Relaxed structures from a DFT study of interstitial C at the coincidence interface of RuAl(110) with Ti(0001)

They can include metastable forms and reference structures, such as a clean host or a free molecule. Learned potentials proposed many of the starting structures, and made any amorphous part.

A slab (Al60CRu60Ti72, net moment 20.2 μB), relaxed in r2SCAN with the first 38 atoms held:
193
Lattice="8.9482 4.2182 0 -2.9827 12.6547 0 0 0 32.91" pbc="T T F"
Ti -0.05 1.439 13.501
Ti 7.728 8.187 13.545
Ti 4.975 8.47 13.54
Ti 6.72 10.925 13.5
Ti 3.974 11.203 13.536
Ti 5.659 13.474 13.548
Ti 2.778 13.701 13.467
Ti -0.127 13.909 13.457
Ti 6.041 5.853 13.583
Ti 3.259 6.085 13.623
Ti 0.498 6.358 13.594
Ti 2.273 8.807 13.621
Ti -0.477 9.043 13.622
Ti 1.592 3.727 13.684
Ti 1.17 11.446 13.688
Ti -1.696 11.624 13.747
Ti 4.458 3.516 13.753
Ti 4.365 16.001 13.763
Ru 5.856 7.551 15.637
Ru 5.816 11.782 15.647
Ru -0.094 3.385 15.675
Ru -0.136 7.584 15.672
Ru 2.866 7.565 15.673
Ru 2.815 11.728 15.696
Ru 5.859 3.344 15.783
Ru 2.894 3.369 15.753
Ru -0.166 11.747 15.761
Ru 5.826 15.987 15.783
Al 1.38 1.241 15.922
Al 1.354 13.876 15.913
Al 4.407 5.44 16.011
Al 7.379 5.45 15.969
Al 1.424 5.458 16.01
Al -1.681 9.682 16.003
Al 1.304 9.677 16.021
Al 4.324 9.673 15.977
Al 7.343 9.678 15.965
Al 4.301 13.88 15.953
C 3.845 5.825 6.189
Ti 2.183 7.023 6.206
Ti 1.34 2.063 6.545
Ti 2.909 4.114 6.473
Ti 0.329 4.734 6.547
Ti 5.146 7.28 6.458
Ti -0.699 7.412 6.519
Ti 3.699 9.527 6.52
Ti 6.528 9.452 6.513
Ti 0.925 9.655 6.539
Ti -1.936 9.945 6.524
Ti 2.509 12.064 6.491
Ti 4.127 14.414 6.524
Ti 5.59 4.567 6.576
Ti 7.664 6.532 6.6
Ti 5.347 11.898 6.567
Ti -0.302 12.21 6.558
Ti 1.436 14.587 6.56
Ti 5.758 16.686 6.584
Ti 3.494 6.059 8.458
Ti 0.701 6.386 8.67
Ti 7.795 8.27 8.74
Ti 2.297 8.597 8.692
Ti -0.097 13.907 8.713
Ti 4.273 16.028 8.742
Ti -0.555 9.004 8.788
Ti 6.79 10.911 8.78
Ti 3.88 11.089 8.76
Ti 1.111 11.283 8.772
Ti -1.762 11.554 8.819
Ti 5.561 13.514 8.775
Ti 2.746 13.614 8.796
Ti 0.052 1.43 8.883
Ti 4.507 3.536 8.895
Ti 1.636 3.743 8.889
Ti 6.201 5.928 8.889
Ti 5.088 8.608 8.877
Ti 1.483 2.175 11.239
Ti 7.581 6.661 11.241
Ti 4.766 6.86 11.189
Ti 2.041 7.107 11.179
Ti -0.748 7.402 11.222
Ti 3.663 9.53 11.248
Ti 5.327 11.854 11.184
Ti 2.508 12.056 11.243
Ti 4.207 14.417 11.232
Ti 1.336 14.623 11.231
Ti 5.987 4.26 11.329
Ti 3.151 4.533 11.273
Ti 0.314 4.776 11.29
Ti 6.478 9.274 11.252
Ti 0.903 9.724 11.255
Ti -1.89 9.929 11.259
Ti -0.304 12.252 11.259
Ti 5.802 16.663 11.308
Al 7.341 7.563 17.947
Ru -0.113 1.239 17.973
Al 1.373 3.343 17.967
Al 4.355 3.337 17.991
Ru -0.125 5.447 17.989
Ru 2.873 5.45 18.01
Ru 5.862 5.454 17.998
Al -1.633 7.554 17.954
Al 1.362 7.557 17.961
Al 4.357 7.56 17.952
Ru -0.149 9.662 18.013
Ru 2.851 9.664 18
Ru 5.839 9.665 17.98
Al -1.627 11.776 17.993
Al 1.355 11.771 17.971
Al 4.332 11.769 17.951
Ru -0.127 13.884 17.955
Ru 2.841 13.874 17.965
Ru 5.813 13.875 17.991
Al 4.347 15.992 17.998
Al 1.37 1.228 20.094
Ru -0.124 3.339 20.08
Ru 2.856 3.337 20.089
Ru 5.838 3.336 20.093
Al 1.364 5.449 20.11
Al 4.358 5.449 20.115
Al 7.341 5.448 20.106
Ru -0.133 7.554 20.078
Ru 2.858 7.556 20.078
Ru 5.844 7.558 20.075
Al -1.633 9.661 20.114
Al 1.36 9.661 20.114
Al 4.348 9.662 20.108
Al 7.329 9.666 20.105
Ru -0.129 11.772 20.09
Ru 2.851 11.771 20.084
Ru 5.83 11.771 20.078
Al 1.359 13.882 20.092
Al 4.334 13.88 20.103
Ru 5.837 15.992 20.093
Ru -0.124 1.229 22.212
Al 1.363 3.338 22.193
Al 4.346 3.338 22.197
Ru -0.128 5.447 22.215
Ru 2.856 5.448 22.216
Ru 5.841 5.448 22.215
Al -1.623 7.556 22.189
Al 1.363 7.556 22.188
Al 4.35 7.556 22.188
Al 7.331 7.556 22.19
Ru -0.13 9.663 22.217
Ru 2.855 9.663 22.216
Ru 5.838 9.665 22.215
Al -1.62 11.773 22.197
Al 1.363 11.773 22.195
Al 4.345 11.773 22.192
Ru -0.128 13.883 22.21
Ru 2.851 13.882 22.212
Ru 5.833 13.881 22.215
Al 4.346 15.992 22.199
Al 1.364 1.229 24.311
Ru -0.127 3.339 24.297
Ru 2.855 3.339 24.297
Ru 5.837 3.338 24.299
Al 1.364 5.448 24.315
Al 4.348 5.448 24.314
Al 7.331 5.447 24.313
Ru -0.129 7.555 24.293
Ru 2.855 7.556 24.293
Ru 5.839 7.557 24.295
Al -1.622 9.664 24.314
Al 1.362 9.664 24.315
Al 4.346 9.664 24.315
Al 7.329 9.665 24.315
Ru -0.129 11.773 24.298
Ru 2.853 11.773 24.297
Ru 5.836 11.773 24.296
Al 1.363 13.883 24.311
Al 4.344 13.882 24.313
Ru 5.837 15.992 24.299
Ru -0.127 1.229 26.408
Al 1.364 3.338 26.384
Al 4.346 3.338 26.385
Ru -0.128 5.447 26.409
Ru 2.856 5.447 26.409
Ru 5.839 5.447 26.409
Al -1.62 7.555 26.381
Al 1.363 7.555 26.379
Al 4.347 7.555 26.38
Al 7.33 7.556 26.383
Ru -0.129 9.663 26.409
Ru 2.854 9.663 26.409
Ru 5.838 9.664 26.41
Al -1.62 11.772 26.386
Al 1.363 11.772 26.384
Al 4.345 11.773 26.383
Ru -0.128 13.882 26.406
Ru 2.853 13.881 26.407
Ru 5.835 13.882 26.409
Al 4.346 15.991 26.386

A slab (Al60CRu60Ti72, net moment 14.7 μB), relaxed in r2SCAN with the first 38 atoms held:
193
Lattice="8.9482 4.2182 0 -2.9827 12.6547 0 0 0 32.91" pbc="T T F"
Ti -0.05 1.439 13.501
Ti 7.728 8.187 13.545
Ti 4.975 8.47 13.54
Ti 6.72 10.925 13.5
Ti 3.974 11.203 13.536
Ti 5.659 13.474 13.548
Ti 2.778 13.701 13.467
Ti -0.127 13.909 13.457
Ti 6.041 5.853 13.583
Ti 3.259 6.085 13.623
Ti 0.498 6.358 13.594
Ti 2.273 8.807 13.621
Ti -0.477 9.043 13.622
Ti 1.592 3.727 13.684
Ti 1.17 11.446 13.688
Ti -1.696 11.624 13.747
Ti 4.458 3.516 13.753
Ti 4.365 16.001 13.763
Ru 5.856 7.551 15.637
Ru 5.816 11.782 15.647
Ru -0.094 3.385 15.675
Ru -0.136 7.584 15.672
Ru 2.866 7.565 15.673
Ru 2.815 11.728 15.696
Ru 5.859 3.344 15.783
Ru 2.894 3.369 15.753
Ru -0.166 11.747 15.761
Ru 5.826 15.987 15.783
Al 1.38 1.241 15.922
Al 1.354 13.876 15.913
Al 4.407 5.44 16.011
Al 7.379 5.45 15.969
Al 1.424 5.458 16.01
Al -1.681 9.682 16.003
Al 1.304 9.677 16.021
Al 4.324 9.673 15.977
Al 7.343 9.678 15.965
Al 4.301 13.88 15.953
Ti 1.833 14.568 5.873
C 2.897 1.915 6.236
Ti 7.362 6.543 6.154
Ti -0.245 12.493 6.262
Ti 0.969 2.324 6.519
Ti -0.77 7.41 6.54
Ti 6.462 9.171 6.501
Ti 3.71 9.37 6.475
Ti 5.385 11.787 6.508
Ti 2.538 12.029 6.478
Ti 4.43 14.364 6.498
Ti 8.714 4.139 6.588
Ti 0.359 4.898 6.646
Ti 4.819 6.78 6.597
Ti 2.011 7.072 6.566
Ti 0.895 9.728 6.566
Ti -1.829 10.024 6.562
Ti 3.151 4.022 6.668
Ti 5.954 4.157 6.774
Ti 2.953 1.445 8.417
Ti 2.782 13.736 8.617
Ti 3.347 6.096 8.747
Ti 7.844 8.149 8.684
Ti 6.741 10.773 8.721
Ti 3.883 11.066 8.698
Ti 1.037 11.407 8.737
Ti -1.671 11.687 8.712
Ti 6.239 5.903 8.817
Ti 5.027 8.485 8.805
Ti 2.264 8.756 8.772
Ti -0.555 9.007 8.821
Ti 5.622 13.399 8.775
Ti -0.005 1.432 8.888
Ti 1.701 3.854 8.93
Ti 0.552 6.462 8.872
Ti 4.459 15.932 8.926
Ti 4.552 3.64 9.051
Ti 1.332 14.556 11.094
Ti 1.506 2.188 11.204
Ti 7.581 6.645 11.213
Ti 4.779 6.829 11.248
Ti -0.811 7.432 11.242
Ti 6.499 9.254 11.227
Ti 3.682 9.518 11.223
Ti -1.909 9.997 11.25
Ti 5.342 11.821 11.183
Ti 2.524 12.054 11.206
Ti -0.318 12.286 11.216
Ti 4.168 14.363 11.228
Ti 0.315 4.768 11.304
Ti 2.023 7.151 11.265
Ti 0.896 9.747 11.252
Ti 5.818 16.659 11.346
Ti 6.021 4.263 11.369
Ti 3.123 4.531 11.361
Al 7.342 7.563 17.947
Ru -0.113 1.239 17.973
Al 1.373 3.343 17.966
Al 4.355 3.337 17.99
Ru -0.125 5.448 17.989
Ru 2.874 5.449 18.011
Ru 5.862 5.454 17.999
Al -1.633 7.554 17.954
Al 1.362 7.557 17.961
Al 4.356 7.561 17.951
Ru -0.149 9.662 18.013
Ru 2.851 9.664 18
Ru 5.839 9.666 17.98
Al -1.627 11.776 17.993
Al 1.355 11.771 17.971
Al 4.332 11.769 17.95
Ru -0.127 13.884 17.956
Ru 2.84 13.874 17.966
Ru 5.813 13.875 17.991
Al 4.348 15.992 17.998
Al 1.37 1.229 20.094
Ru -0.124 3.339 20.08
Ru 2.856 3.337 20.089
Ru 5.838 3.336 20.093
Al 1.364 5.449 20.11
Al 4.358 5.449 20.115
Al 7.341 5.448 20.107
Ru -0.132 7.554 20.077
Ru 2.858 7.556 20.077
Ru 5.845 7.558 20.075
Al -1.633 9.661 20.114
Al 1.36 9.661 20.114
Al 4.348 9.662 20.108
Al 7.329 9.666 20.105
Ru -0.129 11.772 20.09
Ru 2.851 11.771 20.084
Ru 5.83 11.771 20.078
Al 1.359 13.882 20.092
Al 4.334 13.88 20.103
Ru 5.837 15.992 20.093
Ru -0.124 1.23 22.212
Al 1.363 3.338 22.193
Al 4.346 3.338 22.197
Ru -0.128 5.448 22.215
Ru 2.856 5.448 22.216
Ru 5.842 5.449 22.215
Al -1.623 7.556 22.188
Al 1.363 7.556 22.187
Al 4.35 7.556 22.188
Al 7.331 7.556 22.19
Ru -0.13 9.663 22.217
Ru 2.855 9.664 22.216
Ru 5.838 9.665 22.215
Al -1.62 11.773 22.197
Al 1.363 11.773 22.195
Al 4.345 11.773 22.192
Ru -0.128 13.883 22.21
Ru 2.851 13.882 22.212
Ru 5.833 13.881 22.215
Al 4.346 15.992 22.199
Al 1.364 1.229 24.311
Ru -0.127 3.339 24.297
Ru 2.855 3.339 24.297
Ru 5.837 3.338 24.299
Al 1.364 5.448 24.315
Al 4.348 5.448 24.314
Al 7.331 5.447 24.313
Ru -0.129 7.555 24.293
Ru 2.855 7.556 24.293
Ru 5.839 7.557 24.295
Al -1.622 9.664 24.314
Al 1.362 9.664 24.315
Al 4.346 9.664 24.315
Al 7.329 9.665 24.315
Ru -0.129 11.774 24.298
Ru 2.853 11.773 24.297
Ru 5.836 11.773 24.295
Al 1.363 13.883 24.311
Al 4.344 13.883 24.313
Ru 5.837 15.992 24.299
Ru -0.126 1.229 26.408
Al 1.364 3.338 26.384
Al 4.346 3.338 26.385
Ru -0.128 5.447 26.409
Ru 2.856 5.447 26.409
Ru 5.839 5.447 26.409
Al -1.62 7.556 26.381
Al 1.363 7.556 26.379
Al 4.347 7.556 26.38
Al 7.33 7.556 26.382
Ru -0.129 9.663 26.409
Ru 2.855 9.663 26.409
Ru 5.838 9.664 26.409
Al -1.62 11.773 26.386
Al 1.363 11.772 26.384
Al 4.345 11.773 26.383
Ru -0.128 13.883 26.406
Ru 2.853 13.882 26.407
Ru 5.835 13.882 26.408
Al 4.346 15.992 26.386

A slab (Al60Ru60Ti72, net moment 18.3 μB), relaxed in r2SCAN with the first 38 atoms held:
192
Lattice="8.9482 4.2182 0 -2.9827 12.6547 0 0 0 32.91" pbc="T T F"
Ti -0.05 1.439 13.501
Ti 7.728 8.187 13.545
Ti 4.975 8.47 13.54
Ti 6.72 10.925 13.5
Ti 3.974 11.203 13.536
Ti 5.659 13.474 13.548
Ti 2.778 13.701 13.467
Ti -0.127 13.909 13.457
Ti 6.041 5.853 13.583
Ti 3.259 6.085 13.623
Ti 0.498 6.358 13.594
Ti 2.273 8.807 13.621
Ti -0.477 9.043 13.622
Ti 1.592 3.727 13.684
Ti 1.17 11.446 13.688
Ti -1.696 11.624 13.747
Ti 4.458 3.516 13.753
Ti 4.365 16.001 13.763
Ru 5.856 7.551 15.637
Ru 5.816 11.782 15.647
Ru -0.094 3.385 15.675
Ru -0.136 7.584 15.672
Ru 2.866 7.565 15.673
Ru 2.815 11.728 15.696
Ru 5.859 3.344 15.783
Ru 2.894 3.369 15.753
Ru -0.166 11.747 15.761
Ru 5.826 15.987 15.783
Al 1.38 1.241 15.922
Al 1.354 13.876 15.913
Al 4.407 5.44 16.011
Al 7.379 5.45 15.969
Al 1.424 5.458 16.01
Al -1.681 9.682 16.003
Al 1.304 9.677 16.021
Al 4.324 9.673 15.977
Al 7.343 9.678 15.965
Al 4.301 13.88 15.953
Ti 1.514 2.211 6.544
Ti 3.194 4.543 6.534
Ti 7.653 6.633 6.483
Ti 4.832 6.869 6.493
Ti 2.05 7.113 6.547
Ti -0.78 7.369 6.511
Ti 6.497 9.198 6.532
Ti 3.683 9.463 6.532
Ti 0.887 9.699 6.535
Ti -1.949 9.954 6.519
Ti 5.344 11.813 6.498
Ti 2.51 12.076 6.53
Ti -0.307 12.261 6.545
Ti 4.176 14.407 6.482
Ti 1.369 14.642 6.493
Ti 5.824 16.721 6.53
Ti 0.364 4.786 6.554
Ti 5.999 4.295 6.69
Ti 0.057 1.456 8.749
Ti 6.712 10.835 8.731
Ti 3.89 11.078 8.741
Ti 5.554 13.429 8.733
Ti 2.754 13.696 8.736
Ti -0.065 13.888 8.738
Ti 1.746 3.822 8.797
Ti 6.21 5.954 8.801
Ti 3.409 6.141 8.777
Ti 0.575 6.397 8.779
Ti 7.881 8.239 8.769
Ti 5.042 8.482 8.772
Ti 2.234 8.724 8.8
Ti -0.583 8.979 8.768
Ti 1.078 11.308 8.783
Ti -1.744 11.551 8.806
Ti 4.523 3.571 8.861
Ti 4.409 15.984 8.853
Ti 1.467 2.201 11.223
Ti 7.583 6.623 11.221
Ti 4.791 6.87 11.239
Ti -0.79 7.394 11.22
Ti 6.477 9.258 11.232
Ti 3.676 9.512 11.233
Ti -1.92 9.95 11.247
Ti 5.328 11.846 11.187
Ti 2.502 12.054 11.228
Ti 4.21 14.393 11.227
Ti 1.35 14.627 11.215
Ti 5.973 4.262 11.335
Ti 3.149 4.51 11.32
Ti 0.344 4.78 11.288
Ti 2.005 7.138 11.27
Ti 0.884 9.738 11.259
Ti -0.305 12.252 11.273
Ti 5.83 16.689 11.3
Al 7.342 7.563 17.947
Ru -0.113 1.239 17.972
Al 1.373 3.343 17.967
Al 4.355 3.336 17.99
Ru -0.125 5.447 17.989
Ru 2.873 5.449 18.011
Ru 5.862 5.454 17.998
Al -1.633 7.553 17.954
Al 1.362 7.557 17.96
Al 4.356 7.56 17.951
Ru -0.149 9.662 18.012
Ru 2.851 9.664 18
Ru 5.839 9.665 17.98
Al -1.627 11.775 17.993
Al 1.355 11.771 17.971
Al 4.332 11.769 17.951
Ru -0.127 13.884 17.956
Ru 2.84 13.874 17.966
Ru 5.813 13.875 17.991
Al 4.347 15.992 17.998
Al 1.37 1.228 20.094
Ru -0.124 3.338 20.08
Ru 2.856 3.337 20.089
Ru 5.838 3.335 20.093
Al 1.364 5.448 20.11
Al 4.358 5.448 20.115
Al 7.341 5.448 20.106
Ru -0.133 7.553 20.077
Ru 2.858 7.555 20.077
Ru 5.844 7.558 20.075
Al -1.633 9.661 20.114
Al 1.36 9.66 20.114
Al 4.348 9.662 20.108
Al 7.329 9.665 20.105
Ru -0.129 11.772 20.09
Ru 2.851 11.771 20.084
Ru 5.83 11.771 20.078
Al 1.359 13.881 20.092
Al 4.334 13.88 20.103
Ru 5.837 15.991 20.093
Ru -0.124 1.229 22.212
Al 1.363 3.338 22.193
Al 4.346 3.337 22.197
Ru -0.128 5.447 22.215
Ru 2.856 5.448 22.216
Ru 5.842 5.448 22.215
Al -1.623 7.555 22.188
Al 1.363 7.555 22.187
Al 4.35 7.555 22.188
Al 7.331 7.556 22.19
Ru -0.13 9.662 22.217
Ru 2.855 9.663 22.216
Ru 5.838 9.664 22.215
Al -1.62 11.772 22.197
Al 1.363 11.772 22.195
Al 4.345 11.773 22.192
Ru -0.128 13.882 22.21
Ru 2.851 13.882 22.212
Ru 5.833 13.881 22.215
Al 4.346 15.991 22.199
Al 1.364 1.228 24.311
Ru -0.127 3.338 24.297
Ru 2.855 3.338 24.297
Ru 5.837 3.338 24.299
Al 1.364 5.447 24.315
Al 4.348 5.447 24.314
Al 7.331 5.447 24.313
Ru -0.129 7.554 24.293
Ru 2.855 7.555 24.293
Ru 5.839 7.556 24.295
Al -1.622 9.663 24.314
Al 1.362 9.663 24.315
Al 4.347 9.664 24.315
Al 7.329 9.665 24.315
Ru -0.129 11.773 24.298
Ru 2.853 11.772 24.297
Ru 5.836 11.772 24.296
Al 1.363 13.882 24.311
Al 4.344 13.882 24.313
Ru 5.837 15.992 24.299
Ru -0.126 1.228 26.408
Al 1.364 3.337 26.384
Al 4.346 3.337 26.385
Ru -0.128 5.446 26.409
Ru 2.856 5.446 26.409
Ru 5.839 5.446 26.409
Al -1.62 7.555 26.381
Al 1.363 7.555 26.379
Al 4.347 7.555 26.38
Al 7.33 7.555 26.382
Ru -0.129 9.663 26.409
Ru 2.855 9.662 26.409
Ru 5.838 9.663 26.41
Al -1.62 11.772 26.386
Al 1.363 11.771 26.384
Al 4.345 11.772 26.383
Ru -0.128 13.882 26.406
Ru 2.853 13.881 26.407
Ru 5.835 13.881 26.409
Al 4.346 15.991 26.386
